Relaxed point defects in La3Zn3SbAs2O3 (C2/m)

Each is one defect in a periodic cell, named by the atoms that it adds and removes. Nearby atoms may have rearranged, and its site needn't be the most stable one. Unless it was free, the lattice is the bulk crystal's, which may come from another functional.

La in place of one As atom (As11La19O18Sb6Zn18, charge +1, atomic moments summing to 0.4 μB), loosely relaxed in r2SCAN:
72
Lattice="0 -12.4676 0 10.8067 -6.2338 0.0354 1.2373 -6.2338 10.8737" pbc="T T T"
O 8.411 -14.523 0.831
O 1.176 -10.336 0.8
O 1.171 -6.185 0.792
O 4.767 -12.471 0.903
O 8.377 -10.346 0.895
O 4.717 -8.333 0.9
O 8.358 -6.174 0.896
O 4.763 -4.103 0.886
O 1.178 -2.006 0.859
La 2.335 -8.274 1.327
La 9.537 -16.567 1.422
La 9.609 -12.413 1.438
La 5.986 -14.543 1.497
La 2.39 -12.432 1.453
La 6 -10.384 1.536
La 9.563 -8.24 1.515
La 5.963 -6.184 1.527
La 2.362 -4.094 1.459
As 7.252 -16.47 3.705
As 3.593 -14.592 3.659
As 3.75 -10.486 3.721
As 10.744 -10.135 3.66
As 7.176 -8.262 3.665
Sb 3.505 -6.271 3.716
Sb 10.856 -18.375 3.816
Sb 7.433 -12.552 3.794
Zn 0.694 -6.125 4.145
Zn 9.285 -14.514 4.23
Zn 4.918 -12.632 4.319
Zn 8.217 -18.609 4.39
Zn 4.895 -16.577 4.508
Zn 1.238 -14.483 4.478
Zn 8.425 -10.225 4.503
La 1.458 -8.871 4.551
Zn 4.903 -8.39 4.563
Zn 2.318 -11.929 5.227
Zn 7.147 -16.372 6.263
Zn 3.503 -14.705 6.318
Zn 10.729 -10.308 6.29
Zn 7.184 -8.406 6.326
Zn 3.661 -6.194 6.429
Zn 10.269 -14.745 6.525
Zn 7.384 -12.462 6.459
Zn 10.846 -18.712 6.571
Zn 3.615 -10.197 6.724
Sb 1.07 -6.37 6.926
Sb 8.332 -18.637 7.12
As 1.18 -14.587 7.139
Sb 4.779 -12.481 7.073
As 4.797 -16.611 7.168
As 1.169 -10.358 7.235
As 8.413 -10.358 7.193
As 4.866 -8.231 7.201
As 8.184 -14.527 7.513
La 9.595 -20.756 9.344
La 2.363 -16.622 9.287
La 2.355 -12.413 9.316
La 5.988 -18.665 9.408
La 9.555 -16.563 9.425
La 5.966 -14.55 9.436
La 9.537 -12.453 9.385
La 6.012 -10.337 9.391
La 2.373 -8.259 9.373
O 10.797 -22.838 9.947
O 3.532 -14.512 9.93
O 7.207 -20.76 10.005
O 3.589 -18.66 9.964
O 10.805 -18.664 9.964
O 10.81 -14.497 10.046
O 7.146 -12.409 10.045
O 3.597 -10.318 9.971
O 7.169 -16.635 10.062

La in place of one As atom (As11La19O18Sb6Zn18, charge -1, atomic moments summing to 0.5 μB), loosely relaxed in r2SCAN:
72
Lattice="0 -12.4676 0 10.8067 -6.2338 0.0354 1.2373 -6.2338 10.8737" pbc="T T T"
O 8.219 -14.526 0.815
O 4.895 -8.271 0.813
O 1.259 -6.116 0.821
O 4.776 -12.41 0.904
O 1.382 -10.378 0.876
O 8.392 -10.377 0.911
O 8.33 -6.249 0.874
O 4.81 -4.12 0.884
O 1.174 -2.031 0.897
La 2.633 -8.149 1.308
La 9.278 -16.638 1.429
La 5.929 -14.514 1.491
La 9.637 -12.546 1.503
La 2.408 -12.442 1.493
La 6.026 -10.374 1.508
La 9.574 -8.335 1.539
La 5.983 -6.177 1.5
La 2.383 -4.084 1.493
La 0.564 -9.262 3.032
As 7.09 -16.543 3.709
As 3.519 -14.481 3.699
As 10.767 -10.368 3.721
As 7.133 -8.304 3.678
Sb 10.733 -18.595 3.812
Sb 7.212 -12.47 3.783
As 3.466 -10.252 3.762
Sb 3.507 -6.176 3.76
Zn 0.789 -6.504 4.24
Zn 8.782 -14.642 4.259
Zn 8.145 -18.655 4.399
Zn 4.647 -12.381 4.373
Zn 4.782 -16.485 4.51
Zn 1.191 -14.634 4.529
Zn 8.444 -10.258 4.514
Zn 4.822 -8.321 4.565
Zn 1.382 -10.621 5.218
Zn 10.788 -14.715 6.044
Zn 7.207 -16.403 6.291
Zn 3.59 -14.641 6.345
Zn 10.806 -10.34 6.347
Zn 7.197 -8.429 6.338
Zn 7.45 -12.512 6.476
Zn 3.641 -10.24 6.521
Zn 3.741 -6.192 6.459
Zn 10.976 -18.753 6.663
Sb 8.414 -18.671 7.11
Sb 4.875 -12.462 7.099
Sb 1.221 -6.293 7.105
As 4.88 -16.592 7.182
As 1.272 -14.605 7.197
As 8.551 -14.575 7.246
As 8.47 -10.372 7.193
As 4.885 -8.269 7.204
As 1.297 -10.413 7.542
La 6.152 -14.54 9.28
La 9.612 -12.496 9.34
La 9.61 -20.764 9.36
La 6.007 -18.66 9.387
La 2.435 -16.594 9.405
La 9.649 -16.595 9.426
La 2.455 -12.466 9.387
La 6.038 -10.336 9.376
La 2.436 -8.277 9.404
O 3.738 -14.516 9.904
O 10.79 -22.861 9.991
O 7.154 -20.723 9.978
O 10.831 -18.752 10.033
O 3.637 -18.677 9.989
O 7.241 -16.621 10.015
O 7.225 -12.411 9.973
O 3.691 -10.305 10.016
O 10.826 -14.544 10.073

La in place of one As atom (As11La19O18Sb6Zn18, charge -3, atomic moments summing to 0.5 μB), loosely relaxed in r2SCAN:
72
Lattice="0 -12.4676 0 10.8067 -6.2338 0.0354 1.2373 -6.2338 10.8737" pbc="T T T"
O 8.195 -14.374 0.812
O 1.241 -6.051 0.826
O 4.784 -12.412 0.93
O 1.625 -10.404 0.869
O 8.343 -10.332 0.917
O 4.889 -8.26 0.86
O 8.357 -6.354 0.912
O 4.71 -4.109 0.92
O 1.178 -2.041 0.915
La 9.091 -16.538 1.431
La 2.596 -8.116 1.37
La 5.931 -14.542 1.485
La 2.446 -12.485 1.507
La 9.66 -12.534 1.488
La 6.012 -10.35 1.528
La 9.566 -8.335 1.547
La 6.001 -6.123 1.502
La 2.373 -4.075 1.503
La 0.603 -9.449 2.936
As 3.523 -14.489 3.74
As 7.128 -8.288 3.712
Sb 10.73 -18.658 3.833
As 7.103 -16.487 3.789
Sb 7.208 -12.45 3.799
As 10.765 -10.417 3.75
As 3.467 -10.267 3.819
Sb 3.522 -6.162 3.794
Zn 8.921 -14.549 4.087
Zn 0.776 -6.655 4.11
Zn 8.145 -18.63 4.404
Zn 4.649 -12.386 4.403
Zn 4.787 -16.483 4.545
Zn 1.189 -14.678 4.547
Zn 8.443 -10.242 4.522
Zn 4.815 -8.321 4.581
Zn 1.323 -10.613 5.245
Zn 10.757 -14.764 5.995
Zn 7.214 -16.354 6.33
Zn 3.593 -14.632 6.388
Zn 10.812 -10.375 6.354
Zn 7.193 -8.418 6.356
Zn 7.465 -12.52 6.481
Zn 3.626 -10.245 6.526
Zn 3.714 -6.183 6.489
Zn 10.981 -18.77 6.686
Sb 8.414 -18.66 7.13
Sb 4.888 -12.455 7.127
Sb 1.191 -6.326 7.113
As 4.875 -16.59 7.221
As 1.269 -14.625 7.223
As 8.469 -10.366 7.212
As 4.879 -8.271 7.221
As 8.568 -14.555 7.303
As 1.301 -10.438 7.575
La 6.135 -14.536 9.33
La 9.597 -20.772 9.378
La 6.001 -18.654 9.403
La 9.644 -16.572 9.441
La 2.455 -12.467 9.404
La 9.597 -12.453 9.408
La 6.065 -10.332 9.414
La 2.432 -8.289 9.411
La 2.45 -16.587 9.453
O 3.75 -14.49 9.928
O 10.87 -22.858 10.02
O 7.108 -20.687 9.977
O 3.651 -18.725 9.995
O 10.838 -18.729 10.015
O 7.219 -16.621 10.035
O 7.18 -12.443 9.989
O 3.696 -10.297 10.011
O 10.853 -14.562 10.077

La in place of one As atom (As11La19O18Sb6Zn18, charge -5, atomic moments summing to 0.5 μB), loosely relaxed in r2SCAN:
72
Lattice="0 -12.4676 0 10.8067 -6.2338 0.0354 1.2373 -6.2338 10.8737" pbc="T T T"
O 8.203 -14.334 0.81
O 1.155 -6.038 0.832
O 4.78 -12.416 0.934
O 1.709 -10.418 0.878
O 8.325 -10.331 0.921
O 4.938 -8.354 0.881
O 8.372 -6.404 0.94
O 4.681 -4.009 0.942
O 1.173 -2.033 0.926
La 2.594 -7.983 1.342
La 9 -16.513 1.399
La 5.94 -14.551 1.468
La 2.461 -12.5 1.508
La 9.639 -12.509 1.464
La 5.999 -10.359 1.528
La 9.567 -8.344 1.545
La 5.952 -6.103 1.467
La 2.395 -4.1 1.48
La 0.643 -9.484 2.892
As 7.127 -8.281 3.715
Sb 10.732 -18.659 3.823
As 7.099 -16.474 3.807
As 3.522 -14.491 3.753
Sb 7.217 -12.46 3.812
As 10.762 -10.415 3.754
As 3.493 -10.277 3.833
Sb 3.519 -6.157 3.827
Zn 8.975 -14.543 4.029
Zn 0.752 -6.674 4.062
Zn 8.146 -18.619 4.387
Zn 4.656 -12.39 4.418
Zn 1.183 -14.675 4.545
Zn 8.437 -10.236 4.523
Zn 4.79 -16.479 4.552
Zn 4.82 -8.32 4.585
Zn 1.324 -10.598 5.232
Zn 10.758 -14.756 5.969
Zn 7.211 -16.342 6.341
Zn 10.82 -10.381 6.348
Zn 3.595 -14.633 6.398
Zn 7.189 -8.418 6.354
Zn 7.483 -12.537 6.483
Zn 3.629 -10.253 6.522
Zn 3.695 -6.189 6.509
Zn 10.991 -18.773 6.677
Sb 8.42 -18.663 7.12
Sb 4.901 -12.457 7.141
Sb 1.172 -6.329 7.134
As 4.873 -16.594 7.234
As 1.268 -14.627 7.222
As 8.468 -10.369 7.202
As 4.878 -8.281 7.232
As 8.576 -14.56 7.322
As 1.307 -10.45 7.568
La 9.57 -20.809 9.383
La 5.999 -18.65 9.399
La 9.637 -16.575 9.442
La 6.108 -14.522 9.374
La 2.491 -12.455 9.412
La 2.426 -8.292 9.42
La 2.461 -16.584 9.483
La 9.575 -12.414 9.456
La 6.101 -10.356 9.455
O 3.684 -14.539 9.898
O 10.922 -22.837 10.036
O 7.087 -20.647 9.955
O 3.66 -18.749 9.997
O 10.825 -18.715 9.991
O 7.233 -16.649 10.023
O 7.22 -12.509 9.963
O 3.674 -10.245 10.001
O 10.858 -14.589 10.08

La in place of one Sb atom (As12La19O18Sb5Zn18, charge +2), relaxed in r2SCAN:
72
Lattice="0 -12.4676 0 10.8067 -6.2338 0.0354 1.2373 -6.2338 10.8737" pbc="T T T"
O 8.341 -6.207 0.844
O 8.397 -14.5 0.863
O 4.769 -12.432 0.869
O 1.181 -10.369 0.857
O 8.431 -10.353 0.866
O 4.787 -8.26 0.876
O 1.17 -6.144 0.892
O 4.745 -4.066 0.883
O 1.104 -1.919 0.956
La 9.578 -12.457 1.447
La 9.458 -8.264 1.436
La 9.561 -16.601 1.508
La 5.976 -14.51 1.497
La 2.447 -12.349 1.455
La 5.959 -10.317 1.519
La 2.379 -8.291 1.498
La 5.98 -6.179 1.477
La 2.361 -4.049 1.483
As 7.166 -16.559 3.628
As 10.734 -14.668 3.65
Sb 7.18 -12.424 3.746
As 3.531 -10.273 3.653
As 7.148 -8.257 3.66
As 3.388 -14.469 3.766
As 10.74 -10.32 3.799
Sb 3.559 -6.154 3.755
Zn 8.638 -18.598 4.001
Zn 1.009 -10.715 4.101
Zn 0.927 -6.395 4.305
Zn 4.629 -12.338 4.405
Zn 4.926 -16.4 4.518
Zn 8.421 -14.614 4.493
La 11.257 -19.949 4.637
Zn 8.331 -10.224 4.582
Zn 4.866 -8.412 4.565
Zn 2.208 -4.082 4.949
Zn 10.777 -14.716 6.238
Zn 3.53 -10.251 6.237
Zn 7.231 -16.458 6.266
Zn 7.155 -8.37 6.288
Zn 3.602 -14.569 6.41
Zn 7.392 -12.465 6.48
Zn 10.697 -10.257 6.513
Zn 3.853 -6.226 6.534
Sb 8.504 -18.678 6.858
Sb 1.245 -6.204 7.037
Sb 4.845 -12.404 7.127
As 4.902 -16.561 7.162
As 8.489 -14.529 7.178
As 1.302 -10.279 7.214
As 8.391 -10.338 7.227
As 4.859 -8.328 7.198
As 1.278 -14.558 7.309
Zn 10.983 -18.573 7.354
La 9.599 -20.787 9.39
La 6.048 -18.651 9.36
La 2.44 -16.569 9.387
La 9.602 -16.503 9.372
La 6.039 -14.507 9.38
La 2.494 -12.388 9.433
La 9.582 -12.396 9.354
La 6.021 -10.305 9.391
La 2.413 -8.241 9.403
O 10.831 -18.665 9.883
O 10.814 -22.833 10.008
O 7.227 -20.715 9.998
O 3.663 -18.636 9.96
O 7.231 -16.578 9.994
O 3.627 -14.502 10.021
O 10.791 -14.473 9.978
O 7.196 -12.401 9.991
O 3.6 -10.265 10.037

La in place of one Sb atom (As12La19O18Sb5Zn18, charge +4), loosely relaxed in r2SCAN:
72
Lattice="0 -12.4676 0 10.8067 -6.2338 0.0354 1.2373 -6.2338 10.8737" pbc="T T T"
O 8.41 -14.547 0.847
O 4.753 -12.473 0.848
O 8.412 -10.418 0.848
O 1.161 -10.465 0.863
O 4.756 -8.359 0.885
O 1.17 -6.248 0.862
O 8.394 -6.24 0.879
O 4.761 -4.122 0.889
O 1.17 -2.016 0.866
La 2.443 -12.476 1.322
La 9.585 -12.485 1.388
La 9.55 -16.639 1.482
La 5.981 -14.579 1.502
La 5.988 -10.362 1.5
La 2.365 -8.357 1.476
La 9.552 -8.317 1.494
La 5.994 -6.246 1.512
La 2.372 -4.131 1.487
As 10.643 -10.43 3.637
As 7.216 -8.277 3.643
As 7.203 -16.66 3.659
As 10.669 -14.578 3.66
As 3.47 -14.507 3.697
Sb 7.202 -12.472 3.714
As 3.492 -10.416 3.698
Sb 3.555 -6.24 3.736
Zn 8.889 -18.717 4.112
Zn 0.98 -6.253 4.301
Zn 4.727 -12.477 4.432
Zn 4.899 -16.565 4.544
Zn 8.346 -10.255 4.547
Zn 4.918 -8.365 4.538
Zn 8.348 -14.693 4.557
Zn 1.5 -15.443 4.692
Zn 1.694 -9.248 4.806
La 1.306 -12.344 4.94
Zn 7.179 -16.538 6.265
Zn 7.194 -8.418 6.258
Zn 3.661 -14.676 6.429
Zn 10.605 -14.568 6.402
Zn 7.394 -12.479 6.427
Zn 10.622 -10.401 6.391
Zn 3.686 -10.25 6.488
Zn 3.778 -6.218 6.462
Sb 8.489 -18.709 6.874
As 1.24 -14.598 7.078
Sb 4.853 -12.471 7.122
Sb 1.217 -6.253 7.073
As 4.881 -16.623 7.191
As 8.362 -14.575 7.218
As 8.371 -10.39 7.209
As 1.255 -10.325 7.155
As 4.896 -8.29 7.181
Zn 10.868 -18.713 7.668
La 6.061 -18.695 9.342
La 9.542 -20.912 9.38
La 2.411 -16.625 9.353
La 9.552 -16.494 9.386
La 6.026 -14.564 9.403
La 2.56 -12.464 9.429
La 9.587 -12.47 9.387
La 6.028 -10.369 9.408
La 2.413 -8.305 9.369
O 10.883 -18.708 9.749
O 3.654 -18.694 9.909
O 10.803 -22.866 9.982
O 7.231 -20.789 10
O 7.232 -16.615 10
O 3.597 -14.566 9.997
O 10.801 -14.541 9.999
O 7.195 -12.468 10.018
O 3.606 -10.373 10.007

La in place of one Sb atom (As12La19O18Sb5Zn18, charge +6), loosely relaxed in r2SCAN:
72
Lattice="0 -12.4676 0 10.8067 -6.2338 0.0354 1.2373 -6.2338 10.8737" pbc="T T T"
O 8.421 -14.545 0.821
O 8.425 -10.4 0.818
O 1.178 -6.239 0.845
O 4.765 -12.472 0.855
O 1.148 -10.483 0.885
O 4.772 -8.343 0.868
O 8.464 -6.235 0.933
O 4.769 -4.124 0.871
O 1.151 -1.989 0.884
La 2.463 -12.473 1.325
La 9.613 -12.473 1.342
La 9.546 -16.576 1.433
La 9.54 -8.364 1.436
La 5.983 -14.57 1.466
La 5.984 -10.366 1.461
La 2.381 -8.351 1.471
La 5.985 -6.237 1.479
La 2.38 -4.126 1.473
As 7.169 -16.574 3.642
As 10.691 -14.543 3.63
As 10.67 -10.379 3.624
As 7.17 -8.351 3.626
As 3.568 -14.536 3.698
Sb 7.344 -12.462 3.659
As 3.565 -10.41 3.682
Sb 3.556 -6.235 3.715
Zn 4.914 -12.479 4.32
Zn 0.987 -6.223 4.307
Zn 7.826 -18.7 4.473
Zn 4.868 -16.583 4.561
Zn 8.422 -14.683 4.605
Zn 8.41 -10.248 4.61
Zn 4.866 -8.369 4.551
Zn 1.583 -15.506 4.723
Zn 1.615 -9.406 4.735
La 1.896 -12.46 5.139
Zn 7.164 -16.464 6.335
Zn 7.166 -8.479 6.33
Zn 10.616 -14.522 6.371
Zn 7.384 -12.473 6.369
Zn 10.622 -10.407 6.385
Zn 3.751 -6.233 6.43
Zn 3.673 -14.755 6.518
Zn 3.663 -10.176 6.545
Sb 8.434 -18.71 6.969
Sb 4.801 -12.466 7.028
As 1.232 -14.643 7.124
As 1.22 -10.299 7.117
Sb 1.219 -6.238 7.078
As 4.881 -16.667 7.202
As 8.371 -14.535 7.219
As 8.37 -10.415 7.219
As 4.888 -8.267 7.192
Zn 10.878 -18.708 7.555
La 6.045 -18.697 9.348
La 9.547 -20.905 9.354
La 2.419 -16.632 9.366
La 9.55 -16.493 9.351
La 6.027 -14.56 9.394
La 2.55 -12.467 9.419
La 9.6 -12.465 9.397
La 6.025 -10.364 9.397
La 2.418 -8.297 9.369
O 10.875 -18.702 9.686
O 3.658 -18.698 9.923
O 10.799 -22.856 9.984
O 7.228 -20.786 9.984
O 7.227 -16.611 9.982
O 3.606 -14.563 9.992
O 10.797 -14.545 9.985
O 7.208 -12.46 10.003
O 3.602 -10.365 9.992

La in place of one Sb atom (As12La19O18Sb5Zn18, charge -2), relaxed in r2SCAN:
72
Lattice="0 -12.4676 0 10.8067 -6.2338 0.0354 1.2373 -6.2338 10.8737" pbc="T T T"
O 4.831 -12.374 0.845
O 1.201 -10.302 0.787
O 8.4 -14.542 0.879
O 8.34 -10.313 0.883
O 4.759 -8.221 0.893
O 1.185 -6.174 0.907
O 8.328 -6.174 0.865
O 4.792 -4.121 0.89
O 1.137 -1.954 1.021
La 2.46 -12.328 1.433
La 9.58 -16.611 1.474
La 6.003 -14.511 1.503
La 9.561 -12.447 1.534
La 5.956 -10.297 1.535
La 2.36 -8.274 1.487
La 9.477 -8.269 1.496
La 5.984 -6.175 1.511
La 2.384 -4.088 1.528
As 3.704 -14.446 3.557
As 7.309 -16.674 3.712
As 10.769 -14.816 3.738
As 10.661 -10.497 3.68
As 3.396 -10.316 3.717
As 7.217 -8.202 3.734
Sb 7.174 -12.43 3.764
Sb 3.582 -6.195 3.807
Zn 0.747 -11.137 3.982
Zn 9.103 -18.636 4.128
La 0.892 -14.075 4.337
Zn 4.632 -12.315 4.339
Zn 0.906 -6.448 4.307
Zn 4.991 -16.414 4.447
Zn 8.433 -14.624 4.478
Zn 8.363 -10.235 4.533
Zn 4.887 -8.498 4.461
Zn 2.239 -4.192 5.204
Zn 10.913 -18.241 6.344
Zn 7.21 -16.487 6.316
Zn 10.774 -14.729 6.312
Zn 3.401 -10.2 6.291
Zn 7.17 -8.262 6.298
Zn 3.464 -14.66 6.352
Zn 7.327 -12.409 6.502
Zn 10.761 -10.148 6.552
Zn 3.814 -6.225 6.569
Sb 4.749 -12.418 7.079
Sb 1.184 -6.218 7.06
Sb 8.437 -18.614 7.174
As 4.87 -16.542 7.175
As 8.443 -14.498 7.196
As 8.4 -10.293 7.2
As 4.846 -8.329 7.2
As 1.142 -14.288 7.291
As 1.245 -10.211 7.464
La 2.411 -16.499 9.32
La 9.615 -20.701 9.391
La 6.033 -18.616 9.366
La 9.619 -16.553 9.387
La 6.006 -14.482 9.378
La 2.367 -12.351 9.41
La 9.573 -12.396 9.363
La 6.01 -10.307 9.384
La 2.402 -8.23 9.446
O 3.608 -18.604 9.949
O 10.822 -22.821 9.98
O 7.192 -20.741 10.009
O 7.156 -16.499 10.023
O 3.606 -14.474 9.994
O 10.795 -14.41 10.047
O 7.202 -12.399 9.992
O 10.799 -18.629 10.09
O 3.617 -10.257 10.071

La in place of one Sb atom (As12La19O18Sb5Zn18, charge -4), relaxed in r2SCAN:
72
Lattice="0 -12.4676 0 10.8067 -6.2338 0.0354 1.2373 -6.2338 10.8737" pbc="T T T"
O 5.701 -12.473 0.719
O 0.912 -10.246 0.823
O 0.919 -2.226 0.82
O 8.483 -14.547 0.928
O 8.494 -10.406 0.922
O 4.733 -8.178 0.882
O 1.16 -6.236 0.881
O 8.283 -6.236 0.92
O 4.737 -4.285 0.881
La 1.729 -12.473 1.379
La 9.43 -16.613 1.514
La 6.083 -14.622 1.501
La 9.655 -12.473 1.493
La 6.095 -10.335 1.498
La 2.376 -8.329 1.455
La 9.429 -8.334 1.516
La 5.936 -6.241 1.544
La 2.378 -4.15 1.454
As 3.561 -14.168 2.904
As 3.575 -10.756 2.897
As 7.043 -16.636 3.808
As 10.881 -14.739 3.81
Sb 7.502 -12.474 3.805
As 10.875 -10.197 3.804
As 7.08 -8.3 3.791
Sb 3.569 -6.221 3.916
Zn 10.022 -18.731 4.113
Zn 4.979 -12.47 4.07
Zn 4.58 -16.22 4.23
Zn 4.614 -8.687 4.178
Zn 0.941 -6.238 4.363
Zn 2.207 -15.499 4.579
Zn 8.465 -14.81 4.621
Zn 8.47 -10.151 4.615
Zn 2.249 -9.389 4.588
La 2.117 -12.445 5.028
Zn 6.97 -16.572 6.341
Zn 6.994 -8.367 6.325
Zn 10.739 -14.732 6.442
Zn 10.748 -10.206 6.445
Zn 10.495 -18.706 6.55
Zn 3.474 -14.886 6.525
Zn 7.382 -12.465 6.481
Zn 3.481 -10.037 6.539
Zn 3.798 -6.233 6.575
Sb 4.709 -12.469 6.872
Sb 1.155 -6.24 7.114
As 8.362 -14.6 7.215
As 8.369 -10.342 7.213
Sb 8.112 -18.703 7.33
As 1.085 -14.483 7.404
As 1.076 -10.463 7.395
As 4.791 -16.657 7.512
As 4.815 -8.276 7.503
La 2.301 -16.527 9.344
La 2.318 -12.46 9.344
La 2.303 -8.391 9.346
La 9.554 -20.771 9.41
La 9.558 -16.624 9.404
La 5.977 -14.532 9.387
La 9.516 -12.463 9.387
La 5.979 -10.397 9.383
La 5.941 -18.705 9.613
O 10.646 -22.896 10.023
O 7.231 -21.012 10.037
O 7.245 -16.374 10.042
O 3.567 -14.51 10.002
O 10.649 -14.508 10.022
O 7.186 -12.465 9.964
O 3.573 -10.417 9.999
O 3.452 -18.71 10.064
O 10.792 -18.704 10.073

La in place of one Sb atom (As12La19O18Sb5Zn18, charge +3, atomic moments summing to 0.5 μB), relaxed in r2SCAN:
72
Lattice="0 -12.4676 0 10.8067 -6.2338 0.0354 1.2373 -6.2338 10.8737" pbc="T T T"
O 8.4 -14.486 0.847
O 8.433 -10.351 0.845
O 4.756 -12.436 0.859
O 1.176 -10.385 0.857
O 4.79 -8.259 0.882
O 8.378 -6.217 0.869
O 1.159 -6.147 0.878
O 4.739 -4.066 0.88
O 1.123 -1.941 0.901
La 2.442 -12.369 1.425
La 9.573 -12.441 1.41
La 9.49 -8.279 1.431
La 9.562 -16.586 1.501
La 5.969 -14.51 1.498
La 5.954 -10.311 1.505
La 2.375 -8.295 1.5
La 5.987 -6.179 1.48
La 2.352 -4.045 1.466
As 7.18 -16.548 3.63
As 10.698 -14.581 3.619
As 3.521 -10.29 3.634
Sb 7.186 -12.394 3.731
As 7.161 -8.232 3.665
Sb 3.55 -6.144 3.744
As 3.407 -14.466 3.766
As 10.753 -10.193 3.801
Zn 8.579 -18.581 4.11
Zn 1.037 -10.488 4.251
Zn 0.912 -6.314 4.288
Zn 4.643 -12.346 4.392
Zn 4.933 -16.423 4.52
Zn 8.398 -14.588 4.51
Zn 8.347 -10.211 4.584
Zn 4.852 -8.391 4.576
La 0.591 -13.57 4.747
Zn 2.204 -4.077 4.974
Zn 10.753 -14.676 6.231
Zn 7.224 -16.465 6.281
Zn 3.577 -10.282 6.251
Zn 7.149 -8.41 6.312
Zn 3.611 -14.602 6.42
Zn 7.393 -12.479 6.462
Zn 10.69 -10.252 6.493
Zn 3.844 -6.246 6.523
Sb 8.488 -18.705 6.873
As 1.244 -10.394 6.967
Sb 1.239 -6.212 7.026
Sb 4.858 -12.435 7.117
As 4.898 -16.588 7.161
As 8.479 -14.537 7.177
As 8.392 -10.368 7.228
As 4.852 -8.349 7.193
As 1.287 -14.605 7.362
Zn 10.929 -18.649 7.592
La 9.569 -20.842 9.388
La 6.043 -18.666 9.356
La 2.44 -16.594 9.391
La 9.571 -16.48 9.354
La 6.038 -14.511 9.386
La 2.537 -12.416 9.426
La 9.591 -12.41 9.363
La 6.023 -10.322 9.39
La 2.414 -8.265 9.362
O 10.842 -18.644 9.785
O 3.655 -18.666 9.942
O 10.801 -22.846 10.015
O 7.22 -20.73 9.999
O 7.225 -16.579 9.99
O 3.637 -14.507 10.027
O 10.806 -14.496 9.952
O 7.212 -12.408 10
O 3.589 -10.288 10.003

La in place of one Sb atom (As12La19O18Sb5Zn18, charge +1, atomic moments summing to 0.6 μB), relaxed in r2SCAN:
72
Lattice="0 -12.4676 0 10.8067 -6.2338 0.0354 1.2373 -6.2338 10.8737" pbc="T T T"
O 8.323 -6.185 0.829
O 8.379 -14.539 0.868
O 4.766 -12.403 0.857
O 1.158 -10.366 0.862
O 8.363 -10.337 0.853
O 4.772 -8.263 0.869
O 1.182 -6.179 0.901
O 4.77 -4.08 0.875
O 1.094 -1.886 1.018
La 9.445 -8.284 1.428
La 9.535 -16.594 1.464
La 5.964 -14.509 1.497
La 9.557 -12.466 1.49
La 2.461 -12.332 1.467
La 5.966 -10.316 1.499
La 2.362 -8.29 1.495
La 5.969 -6.18 1.475
La 2.368 -4.076 1.516
As 7.164 -16.582 3.634
As 10.734 -14.828 3.73
As 3.433 -14.465 3.693
As 10.706 -10.55 3.668
As 3.457 -10.312 3.703
As 7.175 -8.274 3.66
Sb 7.157 -12.432 3.757
Sb 3.56 -6.196 3.767
Zn 8.715 -18.59 3.978
Zn 0.914 -6.52 4.317
Zn 4.606 -12.366 4.379
Zn 0.945 -10.849 4.411
La 11.282 -20.272 4.501
Zn 4.892 -16.41 4.503
Zn 8.405 -14.622 4.494
Zn 4.866 -8.444 4.546
Zn 8.382 -10.255 4.559
Zn 2.127 -4.222 5.087
Zn 7.236 -16.494 6.268
Zn 10.763 -14.687 6.305
Zn 3.544 -14.586 6.323
Zn 3.529 -10.201 6.296
Zn 7.198 -8.315 6.273
Zn 7.364 -12.431 6.493
Zn 3.859 -6.206 6.54
Zn 11.186 -18.298 6.648
Zn 10.786 -10.203 6.668
Sb 8.609 -18.649 6.851
Sb 4.804 -12.399 7.12
Sb 1.246 -6.21 7.062
As 4.897 -16.536 7.154
As 8.455 -14.517 7.186
As 8.425 -10.308 7.197
As 4.903 -8.294 7.193
As 1.265 -14.363 7.298
As 1.355 -10.113 7.432
La 6.062 -18.627 9.342
La 9.569 -12.396 9.34
La 9.627 -20.707 9.38
La 2.438 -16.519 9.368
La 9.633 -16.54 9.355
La 6.023 -14.497 9.368
La 2.411 -12.352 9.432
La 6.018 -10.293 9.381
La 2.443 -8.19 9.468
O 10.819 -22.798 9.971
O 7.23 -20.691 9.989
O 3.678 -18.592 9.979
O 10.799 -18.648 10.035
O 7.215 -16.579 9.973
O 3.61 -14.508 10.016
O 10.785 -14.451 10.003
O 7.188 -12.394 9.98
O 3.609 -10.233 10.076
